Relaxed structures from a DFT study of anatase TiO2 with 4 Y for Ti and 2 O vacancies in 8 formula units; lowest arrangement found, stress-free

They can include metastable forms, forms that only their symmetry keeps from distorting, and reference structures, such as a clean host or a free molecule. Many lattices were held, and may come from another functional. Learned potentials proposed many of the starting structures, and made any amorphous part.

A crystal, started in the anatase structure (Ti2Y2O7), loosely relaxed in PBEsol with the lattice free:
{"group": "P2_1/c", "cell": {"a": 5.173, "b": 10.951, "c": 5.546, "beta": 93.49}, "sites": [["O", "2b", 0.5, 0, 0], ["O", "4e", 0.1389, 0.202, 0.9373], ["O", "4e", 0.1959, 0.0478, 0.3837], ["O", "4e", 0.3537, 0.7127, 0.2107], ["Ti", "4e", 0.368, 0.1285, 0.1589], ["Y", "4e", 0.1001, 0.6493, 0.8968]]}

A crystal, started in the anatase structure (14 O, 4 Ti and 4 Y atoms), loosely relaxed in PBEsol with the lattice free:
22
Lattice="3.5152 3.8268 -0.1177 3.8163 -4.1283 0.1432 -0.0307 0.3296 -10.9169" pbc="T T T"
O 3.949 -0.451 -9.964
O 3.589 2.274 -9.75
O 3.527 -2.929 -8.94
Ti 3.433 3.422 -8.371
Y 3.669 -0.9 -7.837
O 1.524 -0.432 -7.358
O 5.794 -1.24 -7.262
O 3.883 0.844 -6.342
O 3.414 -2.392 -6.147
Y 1.742 1.263 -5.806
Ti 5.298 1.575 -5.467
O 1.556 -0.616 -4.598
O 5.409 0.83 -3.773
O 1.928 2.124 -3.844
Ti 5.537 -0.65 -2.622
Y 1.778 -0.92 -2.412
O 3.294 3.477 -1.852
O 3.94 -1.035 -1.716
O 5.251 1.221 -1.047
O 2.081 0.734 -0.882
Y 3.869 -2.751 -0.164
Ti 3.739 0.651 -0.134

A crystal, started in the anatase structure (Ti2Y2O7), loosely relaxed in PBEsol with the lattice free:
{"group": "P2_1", "cell": {"a": 5.264, "b": 10.669, "c": 5.836, "beta": 98.05}, "sites": [["O", "2a", 0.0975, 0.6444, 0.6166], ["O", "2a", 0.104, 0.9086, 0.5882], ["O", "2a", 0.1454, 0.8186, 0.038], ["O", "2a", 0.2109, 0.1255, 0.0127], ["O", "2a", 0.3596, 0.3319, 0.3141], ["O", "2a", 0.3882, 0.5797, 0.3176], ["O", "2a", 0.3983, 0.4158, 0.7501], ["Ti", "2a", 0.0762, 0.2359, 0.1778], ["Ti", "2a", 0.2056, 0.4871, 0.5059], ["Y", "2a", 0.3251, 0.7761, 0.3913], ["Y", "2a", 0.3973, 0.9627, 0.9018]]}

A crystal, started in the anatase structure (Ti2Y2O7), relaxed in PBEsol with the lattice free:
{"group": "C2/c", "cell": {"a": 7.985, "b": 7.353, "c": 10.869, "beta": 95.4}, "sites": [["O", "4e", 0, 0.4054, 0.75], ["O", "8f", 0.0964, 0.1614, 0.9553], ["O", "8f", 0.156, 0.1482, 0.2084], ["O", "8f", 0.1704, 0.4124, 0.4614], ["Ti", "8f", 0.1615, 0.3722, 0.8783], ["Y", "8f", 0.0991, 0.1373, 0.4019]]}

A crystal, started in the anatase structure (Ti2Y2O7), relaxed in r2SCAN+rVV10 with the lattice free:
{"group": "C2/c", "cell": {"a": 7.977, "b": 7.326, "c": 10.921, "beta": 93.97}, "sites": [["O", "4e", 0, 0.4241, 0.75], ["O", "8f", 0.0888, 0.1623, 0.9492], ["O", "8f", 0.1571, 0.1513, 0.2056], ["O", "8f", 0.1707, 0.4149, 0.4655], ["Ti", "8f", 0.1548, 0.3749, 0.8765], ["Y", "8f", 0.1002, 0.1386, 0.4006]]}

A crystal, started in the anatase structure (Ti2Y2O7), relaxed in LDA with the lattice free:
{"group": "C2/c", "cell": {"a": 7.876, "b": 7.324, "c": 10.773, "beta": 95.66}, "sites": [["O", "4e", 0, 0.3982, 0.75], ["O", "8f", 0.1003, 0.1598, 0.9587], ["O", "8f", 0.1558, 0.1456, 0.2084], ["O", "8f", 0.1665, 0.4111, 0.4616], ["Ti", "8f", 0.1626, 0.3717, 0.8808], ["Y", "8f", 0.1006, 0.1358, 0.4016]]}
